Relaxed surfaces of Ba4Pb3Ti4Nb4O24 (P-43m)

Miller indices refer to the conventional cell with roughly a = 8.0 Å. A slab's termination, or an adsorbate's site, needn't be the most stable one. Unless it was free, the lattice is the bulk crystal's, which may come from another functional.

A (100) slab (8 Ba, 8 Nb, 48 O, 6 Pb and 8 Ti atoms), relaxed in r2SCAN with the first 39 atoms held:
78
Lattice="8.0093 0 0 0 8.0093 0 0 0 29.8621" pbc="T T F"
O 5.962 0.006 11.9
O 4.013 2.005 11.941
Ti 6.004 2.006 11.941
O 8.003 2.047 11.9
O 2.005 4.013 11.941
O 6.004 3.996 11.941
O 0.006 5.962 11.9
Ti 2.006 6.004 11.941
O 3.996 6.004 11.941
O 2.047 8.003 11.9
Nb 1.963 1.963 11.984
Nb 6.047 6.047 11.984
Ba 4.005 0 13.947
O 5.962 2.047 13.941
Ba 0 4.005 13.947
Pb 4.005 4.005 13.947
O 2.047 5.962 13.941
O 2.047 2.047 13.953
O 5.962 5.962 13.953
Nb 6.047 1.963 15.909
Nb 1.963 6.047 15.909
O 2.047 0.006 15.994
O 0.006 2.047 15.994
Ti 2.006 2.006 15.952
O 3.996 2.005 15.952
O 2.005 3.996 15.952
O 6.004 4.013 15.952
O 4.013 6.004 15.952
Ti 6.004 6.004 15.952
O 8.003 5.962 15.994
O 5.962 8.003 15.994
O 2.005 2.005 17.943
O 6.004 6.004 17.943
Ba 0 0 17.951
Pb 4.005 0 17.951
O 6.004 2.005 17.96
Pb 0 4.005 17.951
Ba 4.005 4.005 17.951
O 2.005 6.004 17.96
O 2.016 0.001 7.92
O 0.001 2.016 7.92
O 4.002 1.99 7.915
O 1.99 4.002 7.915
O 6.019 4.007 7.915
O 4.007 6.019 7.915
O 8.008 5.993 7.92
O 5.993 8.008 7.92
Ti 2.003 2.003 8.039
Nb 6.006 2.003 8.006
Nb 2.003 6.006 8.006
Ti 6.006 6.006 8.039
Pb 4.005 0 9.708
Pb 0 4.005 9.708
Ba 0 0 9.95
O 2.001 2.001 9.885
O 6.005 2.005 9.892
Ba 4.005 4.005 9.943
O 2.005 6.005 9.892
O 6.008 6.008 9.885
O 5.938 0.004 19.979
O 4.004 2.015 19.957
O 8.005 2.071 19.979
O 2.015 4.004 19.957
O 5.994 4.005 19.957
O 0.004 5.938 19.979
O 4.005 5.994 19.957
O 2.071 8.005 19.979
Nb 1.954 1.954 20.066
Ti 6.007 2.002 20.098
Ti 2.002 6.007 20.098
Nb 6.056 6.056 20.066
Pb 4.005 4.005 21.696
O 2.117 2.117 21.933
O 5.885 2.125 21.887
O 2.125 5.885 21.887
O 5.892 5.892 21.933
Ba 4.005 0 22.015
Ba 0 4.005 22.015

A (100) slab (8 Ba, 8 Nb, 48 O, 6 Pb and 8 Ti atoms), relaxed in r2SCAN with the first 39 atoms held:
78
Lattice="8.0093 0 0 0 8.0093 0 0 0 29.8695" pbc="T T F"
Ba 4.005 0 11.913
O 2.047 2.047 11.919
O 5.962 2.047 11.907
Ba 0 4.005 11.913
Pb 4.005 4.005 11.913
O 2.047 5.962 11.907
O 5.962 5.962 11.919
Ti 2.006 2.006 13.919
O 3.996 2.005 13.919
Nb 6.047 1.963 13.876
O 2.005 3.996 13.919
O 6.004 4.013 13.919
Nb 1.963 6.047 13.876
O 4.013 6.004 13.919
Ti 6.004 6.004 13.919
O 2.047 0.006 13.96
O 0.006 2.047 13.96
O 8.003 5.962 13.96
O 5.962 8.003 13.96
Ba 0 0 15.918
Pb 4.005 0 15.918
O 2.005 2.005 15.909
O 6.004 2.005 15.926
Pb 0 4.005 15.918
Ba 4.005 4.005 15.918
O 2.005 6.004 15.926
O 6.004 6.004 15.909
O 5.962 0.006 17.875
O 4.013 2.005 17.917
Ti 6.004 2.006 17.917
O 8.003 2.047 17.875
O 2.005 4.013 17.917
O 6.004 3.996 17.917
O 0.006 5.962 17.875
Ti 2.006 6.004 17.917
O 3.996 6.004 17.917
O 2.047 8.003 17.875
Nb 1.963 1.963 17.96
Nb 6.047 6.047 17.96
O 1.793 2.104 7.945
Ba 4.006 3.893 7.915
O 5.791 6.078 7.947
Ba 0.004 7.919 7.93
O 6.201 2.091 7.965
Pb 7.967 3.624 8.036
O 2.205 6.076 7.964
Pb 3.979 7.612 8.046
O 4.008 1.92 9.808
O 0.012 5.893 9.768
O 6.067 0.015 9.863
Nb 1.996 1.932 9.939
Ti 6.006 1.942 9.876
O 7.999 2.146 9.908
O 2.109 4.02 9.909
O 5.919 4.011 9.897
Ti 1.991 5.96 9.863
Nb 6.062 6.005 9.937
O 3.997 6.128 9.928
O 1.953 8.008 9.855
Ba 4.005 0 19.958
O 6.072 1.937 19.98
O 1.97 1.969 19.997
Ba 0 4.004 19.958
O 6.041 6.04 19.997
O 1.938 6.071 19.98
Pb 4.004 4.004 20.435
Nb 6.144 1.865 21.829
Ti 2.022 2.021 21.822
Ti 5.987 5.986 21.822
Nb 1.865 6.143 21.829
O 3.987 2.029 21.909
O 2.029 3.986 21.908
O 5.981 4.024 21.908
O 4.024 5.98 21.908
O 2.05 0 22.084
O 5.96 0 22.085
O 0 2.05 22.085
O 0 5.959 22.084

A (310) slab (20 Ba, 20 Nb, 120 O, 15 Pb and 20 Ti atoms), relaxed in r2SCAN with the first 70 atoms held:
195
Lattice="8.0093 0 0 0 25.3276 0 0 0 28.4927" pbc="T T F"
O 8.003 2.476 12.324
Nb 1.963 15.146 12.327
O 4.013 2.529 12.35
Ti 6.004 2.528 12.35
Nb 1.963 2.583 12.377
Ba 0 8.865 12.352
Pb 4.005 8.865 12.352
O 4.013 15.2 12.354
Ti 6.004 15.201 12.354
O 8.003 15.253 12.381
Ba 0 21.528 12.352
Pb 4.005 21.528 12.352
O 2.005 0.624 12.985
O 6.004 0.64 12.98
O 2.047 7.006 12.966
O 5.962 7.009 12.977
O 2.047 13.305 13.03
O 5.962 13.317 13.026
O 2.005 19.623 12.978
O 6.004 19.629 12.994
Ba 4.005 5.066 13.619
Ti 2.006 11.395 13.623
O 3.996 11.395 13.622
Nb 6.047 11.423 13.568
Pb 0 17.729 13.619
Ba 4.005 17.729 13.619
O 0.006 24.09 13.562
Ti 2.006 24.063 13.614
O 3.996 24.063 13.615
O 0.006 11.369 13.675
Nb 6.047 24.036 13.669
O 6.004 15.83 14.243
O 5.962 22.142 14.211
O 2.047 22.153 14.207
O 2.047 3.125 14.272
O 5.962 3.122 14.26
O 2.005 9.507 14.252
O 6.004 9.491 14.257
O 2.005 15.835 14.259
Ba 0 1.266 14.885
Pb 4.005 1.266 14.885
Nb 1.963 7.548 14.86
O 4.013 7.602 14.887
Ti 6.004 7.603 14.887
O 8.003 7.655 14.913
Ba 0 13.93 14.885
Pb 4.005 13.93 14.885
O 8.003 20.205 14.857
Nb 1.963 20.312 14.91
O 4.013 20.258 14.883
Ti 6.004 20.258 14.883
O 2.005 12.025 15.511
O 6.004 12.03 15.527
O 2.005 18.353 15.518
O 6.004 18.37 15.513
O 2.047 24.735 15.498
O 5.962 24.739 15.51
O 2.047 5.707 15.563
O 5.962 5.719 15.559
Nb 6.047 3.824 16.101
O 0.006 16.491 16.095
Ti 2.006 16.465 16.147
O 3.996 16.465 16.148
O 0.006 3.771 16.208
Ti 2.006 3.797 16.156
O 3.996 3.797 16.155
Pb 0 10.131 16.151
Ba 4.005 10.131 16.151
Nb 6.047 16.438 16.202
Ba 4.005 22.795 16.151
O 5.959 2.48 7.516
O 5.219 14.437 7.667
O 1.971 2.73 7.793
O 2.093 21.934 7.919
O 2.572 15.203 7.966
O 2.068 9.244 8.09
O 0.039 14.12 8.269
Pb 4.058 3.509 8.352
Ba 3.899 20.149 8.5
O 0.037 0.997 8.612
Ba 4.006 7.518 8.618
Nb 6.168 1.061 8.7
Ti 2.055 1.187 8.72
O 3.971 1.211 8.718
Ti 1.804 13.854 8.715
Pb 0.302 7.6 8.827
Nb 6.285 13.617 8.768
O 5.856 11.796 8.967
O 2.31 12.047 9.014
O 5.897 24.471 9.016
O 6.006 5.735 9.238
O 1.955 5.9 9.213
O 5.825 18.239 9.249
O 2.051 24.584 9.195
O 2.255 18.248 9.319
Ba 0.116 3.842 9.461
Pb 3.819 16.483 9.539
Nb 1.895 22.68 9.509
Nb 1.946 10.223 9.643
Ba 0.05 16.696 9.562
O 0.014 10.169 9.731
O 4.072 22.594 9.813
O 7.971 22.768 9.83
O 4.091 9.973 9.884
Ti 5.994 10.149 9.982
Ti 5.957 22.807 9.955
O 6.135 8.298 10.232
O 6.025 20.871 10.336
O 6.079 1.853 10.393
O 1.976 14.486 10.434
O 5.999 14.491 10.406
O 1.907 1.797 10.456
O 1.893 8.243 10.495
O 2.057 20.857 10.497
O 0.002 6.364 11.01
Ti 2.006 19.025 11.029
Nb 6.005 18.97 10.982
Nb 6.068 6.157 11.065
Ti 2.066 6.251 11.051
O 4.006 6.48 11.082
Ba 3.941 12.605 11.145
O 0.024 18.926 11.079
Pb 0.256 25.145 11.096
Ba 3.982 25.275 11.1
O 4.028 19.087 11.172
O 2.021 4.419 11.637
O 6.005 4.395 11.707
O 2.088 10.742 11.729
O 6.003 10.743 11.702
O 2.004 17.047 11.697
O 6.052 17.074 11.731
O 5.979 23.398 11.686
O 1.982 23.476 11.765
O 2.016 1.936 16.801
O 5.947 8.122 16.838
O 2.107 14.545 16.777
O 5.922 14.521 16.823
O 2.063 20.871 16.832
O 6.019 1.945 16.889
O 2.023 8.217 16.856
O 5.884 20.801 16.889
Pb 4.163 19.095 17.194
Ba 7.985 6.376 17.282
Pb 4.213 6.459 17.252
Nb 1.999 0.014 17.442
O 7.98 0.077 17.412
Ti 6.023 12.664 17.421
O 7.993 12.677 17.437
Ba 8.002 19.041 17.364
Ti 6.003 25.315 17.43
O 4.002 0 17.529
O 3.991 12.503 17.471
Nb 1.955 12.753 17.497
O 6.162 10.682 17.919
O 5.972 4.56 18.086
O 2.007 17.084 18.13
O 5.939 23.463 18.073
O 2.076 4.494 18.167
O 1.834 10.715 18.203
O 5.998 17.124 18.159
O 1.991 23.462 18.232
Ti 2 21.543 18.537
Ti 2.032 8.852 18.569
Pb 7.873 2.178 18.651
O 3.965 9.155 18.732
Ba 4.052 15.128 18.731
O 0.022 8.77 18.809
O 0.045 21.564 18.835
O 3.922 21.702 18.835
Nb 6.044 8.919 18.944
Nb 6.08 21.543 18.853
Ba 4.011 2.507 19.07
O 1.803 0.74 19.249
O 6.125 0.576 19.293
O 5.823 13.006 19.319
O 2.1 13.229 19.311
O 5.982 19.629 19.421
O 2.042 19.699 19.361
O 5.725 7.037 19.459
O 2.228 7.17 19.561
Ti 6.172 5.212 19.811
Nb 1.839 5.327 19.837
Pb 4.16 11.469 19.775
Nb 2.034 17.913 19.798
Ti 6.118 17.885 19.83
Pb 4.295 23.92 19.773
Ba 7.993 24.128 19.939
Ba 7.937 11.672 19.972
O 8.001 5.175 20.121
O 0.018 17.729 20.146
O 3.914 17.487 20.21
O 6.029 9.915 20.486
O 5.998 22.488 20.493
O 5.394 4.032 20.721
O 2.717 4.322 20.967

A (211) slab (16 Ba, 16 Nb, 96 O, 12 Pb and 16 Ti atoms), relaxed in r2SCAN with the first 47 atoms held:
156
Lattice="11.3268 0 0 0 13.8725 0 0 0 28.9046" pbc="T T F"
O 1.42 4.616 12.828
O 4.212 4.621 12.773
O 7.115 4.621 12.773
O 9.907 4.616 12.828
O 1.443 11.616 12.841
O 4.256 11.565 12.826
O 7.071 11.565 12.826
O 9.884 11.616 12.841
O 0 -0.001 13.633
Pb 2.832 0 13.643
Pb 8.495 0 13.643
Ti 2.827 3.466 13.64
Ti 8.5 3.466 13.64
Ba 2.832 6.936 13.643
Ba 8.495 6.936 13.643
O 5.663 6.991 13.611
Nb 2.775 10.381 13.61
Nb 8.551 10.381 13.61
O 5.663 13.864 13.638
O 0 6.888 13.684
O 4.212 2.264 14.44
O 7.115 2.264 14.44
O 1.42 2.317 14.453
O 9.907 2.317 14.453
O 1.443 9.245 14.518
O 4.256 9.247 14.465
O 7.071 9.247 14.465
O 9.884 9.245 14.518
Nb 0 1.133 15.343
Nb 5.663 1.225 15.278
Pb 0 4.624 15.278
O 2.768 4.621 15.273
O 8.558 4.621 15.273
Ti 0 8.09 15.283
Ti 5.663 8.098 15.278
Ba 0 11.56 15.278
O 2.836 11.565 15.285
Ba 5.663 11.56 15.278
O 8.491 11.565 15.285
O 1.452 13.869 16.043
O 9.875 13.869 16.043
O 1.408 6.941 16.095
O 9.919 6.941 16.095
O 4.22 6.991 16.111
O 7.107 6.991 16.111
O 4.244 13.864 16.097
O 7.083 13.864 16.097
O 5.659 10.651 7.277
O 0.033 10.764 7.475
O 5.701 4.319 7.592
O 9.966 4.445 8.113
O 1.335 4.492 8.119
Ba 11.266 6.708 8.268
Ba 5.687 6.719 8.448
Ti 0.001 3.544 8.845
Pb 0.17 0.024 8.869
O 2.989 6.769 8.896
O 8.397 6.766 8.904
O 8.634 13.674 8.939
Ti 5.678 3.324 8.972
Nb 5.67 10.251 8.967
O 2.591 13.683 8.969
Nb 0.011 10.167 9.114
O 1.51 9.107 9.438
O 9.827 9.118 9.425
O 7.135 9.181 9.448
O 4.17 2.329 9.459
O 7.173 2.351 9.493
O 4.203 9.192 9.467
O 1.319 2.12 9.556
O 10.01 2.118 9.58
Pb 8.652 4.624 10.017
Pb 2.67 4.676 9.997
Nb 2.877 1.116 10.246
Nb 8.504 1.07 10.195
O 0.01 11.708 10.239
O 5.657 4.657 10.288
Ti 2.848 7.891 10.265
Ti 8.485 7.893 10.279
O 5.672 11.657 10.266
O 11.313 4.549 10.432
Ba 8.472 11.547 10.418
Ba 2.878 11.553 10.433
O 1.461 6.824 11.133
O 9.888 6.854 11.155
O 4.308 7.015 11.238
O 7.032 7.005 11.226
O 1.347 13.848 11.265
O 9.907 13.83 11.301
O 4.204 13.864 11.276
O 7.099 13.864 11.301
O 2.819 2.262 12.048
Ba 11.318 2.311 12.038
Nb 11.324 5.832 12.048
O 2.896 9.266 12.048
O 8.431 9.27 12.044
Ti 5.688 12.757 12.022
Ba 5.689 2.28 12.055
O 8.5 2.291 12.1
Nb 5.664 5.705 12.092
Pb 5.642 9.014 12.099
Ti 11.318 12.79 12.07
Pb 2.675 9.333 16.721
Pb 8.364 9.321 16.704
Ba 2.802 2.367 16.832
Ba 8.514 2.372 16.812
Nb 2.903 5.716 16.832
Nb 8.456 5.711 16.843
O 0.006 2.351 16.863
O 0.12 9.243 16.917
O 5.77 9.251 16.93
Ti 2.819 12.71 16.86
Ti 8.531 12.698 16.865
O 5.665 2.172 17.036
O 9.922 4.625 17.64
O 4.232 4.581 17.678
O 1.394 4.664 17.734
O 1.508 11.511 17.74
O 9.912 11.545 17.732
O 7.072 4.631 17.818
O 7.159 11.525 17.755
O 4.265 11.586 17.762
Pb 5.649 0.183 18.344
Ba 0.047 7.018 18.47
Ba 5.708 6.982 18.463
O 2.837 13.869 18.597
Ti 0.003 3.685 18.681
Ti 5.634 3.669 18.689
O 2.886 6.832 18.684
O 8.532 6.843 18.665
Nb 0.023 10.602 18.65
Nb 5.678 10.564 18.672
O 8.405 13.809 18.677
O 9.944 9.296 19.445
O 4.25 2.318 19.481
O 1.333 2.495 19.521
O 9.936 2.511 19.516
O 1.442 9.262 19.54
O 4.299 9.296 19.485
O 6.939 2.368 19.589
O 7.102 9.267 19.573
Nb 8.501 1.422 19.81
Nb 2.724 1.332 19.924
Ti 2.898 8.215 19.915
Ti 8.569 8.2 19.907
O 5.341 4.868 20.041
O 11.086 4.93 20.014
O 5.728 11.686 20.12
O 0.029 11.615 20.158
Ba 8.55 11.658 20.301
Ba 2.786 11.776 20.359
Pb 3.158 5.11 20.575
Pb 8.923 5.08 20.608
O 2.732 0.325 21.407
O 3.092 7.236 21.37
O 8.834 7.228 21.356

A (210) slab (12 Ba, 12 Nb, 72 O, 9 Pb and 12 Ti atoms), relaxed in r2SCAN with the first 39 atoms held:
117
Lattice="8.0093 0 0 0 17.9093 0 0 0 25.7167" pbc="T T F"
O 2.005 0.904 11.487
O 6.004 0.889 11.495
Ba 0 5.373 11.488
Pb 4.005 5.373 11.488
O 2.005 9.841 11.489
O 6.004 9.856 11.482
Ba 4.005 14.327 11.488
O 0.006 8.079 12.324
O 2.005 3.575 12.378
O 6.004 3.583 12.393
Nb 6.047 8.041 12.437
Ti 2.006 8.061 12.379
O 3.996 8.061 12.38
O 2.047 12.499 12.409
O 5.962 12.494 12.398
Nb 1.963 16.96 12.366
O 4.013 17.018 12.385
Ti 6.004 17.018 12.385
O 8.003 17.074 12.404
O 5.962 6.243 13.242
O 2.047 6.254 13.237
Pb 0 1.791 13.279
Ba 4.005 1.791 13.279
Ba 0 10.746 13.279
Pb 4.005 10.746 13.279
O 2.047 15.237 13.322
O 5.962 15.248 13.317
O 2.047 8.992 14.149
Nb 6.047 13.45 14.121
O 2.005 0.007 14.181
O 6.004 -0.001 14.166
O 8.003 4.417 14.155
Nb 1.963 4.531 14.193
O 4.013 4.473 14.173
Ti 6.004 4.473 14.173
O 5.962 8.997 14.16
O 0.006 13.412 14.235
Ti 2.006 13.43 14.179
O 3.996 13.431 14.179
O 1.966 7.328 7.451
O 5.875 7.494 7.655
O 5.997 16.628 7.773
Pb 7.826 8.518 7.853
O 2.14 16.693 7.944
Ba 3.978 3.437 7.997
Ba 0.037 12.283 7.97
Pb 3.995 12.605 8.241
O 0.038 14.99 8.639
O 5.784 1.753 8.849
O 3.973 5.988 8.834
O 4.054 14.914 8.823
O 2.252 1.687 8.898
Nb 1.978 6.235 8.924
O 6.176 10.578 8.858
O 1.961 10.701 8.853
Nb 6.071 15.26 8.942
Ti 5.96 6.25 8.996
O 7.951 6.476 8.979
Ti 1.905 15.248 8.954
Ba 8.004 0.18 9.069
O 6.013 13.238 9.189
Pb 3.771 17.833 9.225
Ba 4.028 8.974 9.289
O 1.856 4.367 9.402
O 2.077 13.305 9.378
O 6.068 4.425 9.538
O 4.06 11.664 10.374
Ti 1.991 2.576 10.534
Nb 6.026 2.596 10.518
Ti 6.087 11.412 10.482
O 0.004 2.572 10.584
O 3.988 2.872 10.614
O 5.825 7.126 10.585
O 2.127 7.166 10.556
Nb 1.914 11.518 10.584
O 0.003 11.708 10.572
O 2.021 16.082 10.569
O 6.051 16.089 10.591
Pb 4.01 16.412 14.856
O 1.96 2.697 15.03
O 6.048 2.694 15.029
Ba 4.008 7.258 15.017
O 2.03 11.696 15.025
Ba 7.999 16.189 15.007
O 6.007 11.717 15.086
O 4.004 0.865 15.846
O 4.021 9.974 15.86
O 7.998 10 15.926
O 8.001 0.951 16.02
O 6.055 5.341 16.014
Nb 5.993 1.023 16.099
Ti 2.053 1.06 16.082
O 2.012 5.318 16.085
Nb 1.947 9.873 16.063
Ti 5.933 9.913 16.12
O 2.025 14.36 16.103
O 6.011 14.366 16.146
O 5.847 8.143 16.95
Ba 3.995 12.463 16.932
O 5.993 17.02 16.914
O 2.041 17.075 16.911
O 2.264 8.158 16.96
Pb 7.916 12.155 16.961
Ba 0.042 3.416 17.12
Pb 3.971 3.551 17.244
Ti 1.44 6.58 17.271
Nb 6.265 6.422 17.531
O 2.188 2.049 17.576
O 5.833 2.046 17.631
O 6.042 10.921 17.586
O 1.938 10.961 17.572
Nb 1.99 15.421 17.628
Ti 5.91 15.404 17.608
O 4.013 15.093 18.092
O 0.122 15.226 18.05
O 7.993 6.007 18.291
O 5.034 5.674 18.568

A (100) slab (16 Ba, 16 Nb, 96 O, 12 Pb and 16 Ti atoms), relaxed in r2SCAN with the first 62 atoms held:
156
Lattice="8.0093 0 0 0 16.0186 0 0 0 31.8307" pbc="T T F"
O 2.047 0.006 13.868
O 0.006 2.047 13.868
Ti 2.006 2.006 13.91
O 3.996 2.005 13.91
O 2.005 3.996 13.91
O 6.004 4.013 13.91
O 4.013 6.004 13.91
Ti 6.004 6.004 13.91
O 8.003 5.962 13.868
O 2.047 8.015 13.868
O 5.962 8.003 13.868
Ti 2.006 10.015 13.91
O 3.996 10.015 13.91
O 0.006 10.056 13.868
O 2.005 12.005 13.91
O 6.004 12.022 13.91
O 4.013 14.013 13.91
Ti 6.004 14.013 13.91
O 8.003 13.971 13.868
O 5.962 16.012 13.868
Nb 6.047 1.963 13.953
Nb 1.963 6.047 13.953
Nb 6.047 9.972 13.953
Nb 1.963 14.056 13.953
Ba 4.005 0 15.915
O 2.047 2.047 15.909
O 5.962 2.047 15.921
Ba 0 4.005 15.915
Pb 4.005 4.005 15.915
O 2.047 5.962 15.921
O 5.962 5.962 15.909
Ba 4.005 8.009 15.915
O 2.047 10.056 15.909
O 5.962 10.056 15.921
Ba 0 12.014 15.915
Pb 4.005 12.014 15.915
O 2.047 13.971 15.921
O 5.962 13.971 15.909
Nb 1.963 1.963 17.878
O 4.013 2.005 17.921
Ti 6.004 2.006 17.921
O 2.005 4.013 17.921
O 6.004 3.996 17.921
Ti 2.006 6.004 17.921
O 3.996 6.004 17.921
Nb 6.047 6.047 17.878
Nb 1.963 9.972 17.878
O 4.013 10.015 17.921
Ti 6.004 10.015 17.921
O 2.005 12.022 17.921
O 6.004 12.005 17.921
Ti 2.006 14.013 17.921
O 3.996 14.013 17.921
Nb 6.047 14.056 17.878
O 5.962 0.006 17.962
O 8.003 2.047 17.962
O 0.006 5.962 17.962
O 2.047 8.003 17.962
O 5.962 8.015 17.962
O 8.003 10.056 17.962
O 0.006 13.971 17.962
O 2.047 16.012 17.962
Ba 0.062 12.016 7.793
O 2.005 10.247 7.896
O 5.858 13.911 7.904
Ba 3.968 15.796 7.9
O 6.036 10.276 7.965
Pb 4.199 11.673 8.021
O 2.101 13.914 7.95
O 3.983 2.009 9.594
O 1.999 0.101 9.68
O 5.979 0.085 9.717
Nb 2.012 9.851 9.678
Ti 6.079 9.872 9.715
Ti 2.009 13.955 9.718
O 4.003 5.979 9.839
O 1.985 7.949 9.813
O 6.04 7.968 9.801
O 4.004 10.074 9.838
Nb 6.074 14.023 9.766
O 8 2.055 9.921
O 1.99 4.015 9.853
O 6.009 3.999 9.867
O 0 5.956 9.937
O 0.006 10.072 9.937
O 5.971 12.063 9.921
O 8.006 13.969 9.893
O 3.978 14.117 9.931
Nb 2.003 2.022 9.993
Ti 6.005 2.02 10.021
Ti 2.011 5.978 10.027
Nb 5.951 6.003 9.988
O 1.947 12.041 9.968
Pb 7.992 4.062 11.639
O 2.056 1.999 11.842
O 5.959 2.001 11.827
O 2.009 5.982 11.85
Pb 0.179 11.912 11.786
Ba 4.004 4.01 11.933
O 5.983 6.002 11.858
Ba 0.008 8.041 11.904
Pb 4.028 8.27 11.947
O 5.934 9.92 11.884
O 2.041 9.973 11.892
Ba 4.032 12.002 11.875
O 2.043 14.095 11.913
O 5.93 14.139 11.884
Pb 4.015 15.717 11.927
Ba 0.007 15.961 11.893
Ba 8.001 0.032 19.927
Pb 3.982 0.261 19.884
O 2.075 1.911 19.946
O 5.968 1.964 19.939
O 2.079 6.13 19.947
O 5.966 6.086 19.917
Pb 3.994 7.707 19.904
Ba 8.003 7.952 19.937
Ba 4.005 12.019 19.898
Pb 7.831 3.903 20.044
Ba 3.977 3.993 19.956
O 2.05 10.011 20.004
O 5.953 10.008 19.989
O 2.027 14.011 19.973
O 6 13.992 19.981
Pb 0.018 12.071 20.192
Ti 2.004 10.029 21.81
Nb 6.007 10.031 21.837
Nb 2.058 14.013 21.842
Ti 5.998 13.987 21.803
O 8.004 2.063 21.893
O 6.063 4.032 21.863
O 2.038 4.053 21.91
O 0.003 5.959 21.938
O 4.031 6.108 21.9
O 0.01 10.065 21.909
O 0 13.965 21.894
O 4.005 2.064 21.993
O 2 12.008 21.963
O 6.019 12.025 21.978
O 4.007 13.989 21.992
O 1.97 15.977 22.03
O 6.024 15.958 22.018
Ti 1.93 1.863 22.115
Ti 6 5.945 22.113
Nb 1.935 6.014 22.065
O 2.03 8.095 22.113
Nb 5.997 1.842 22.153
O 6.01 8.111 22.151
O 4.026 10.018 22.237
Pb 3.81 3.663 23.809
O 6.004 2.238 23.935
O 1.973 2.266 23.866
O 2.151 5.901 23.927
O 5.909 5.905 23.88
Ba 4.042 7.787 23.931
Ba 7.947 4.007 24.038
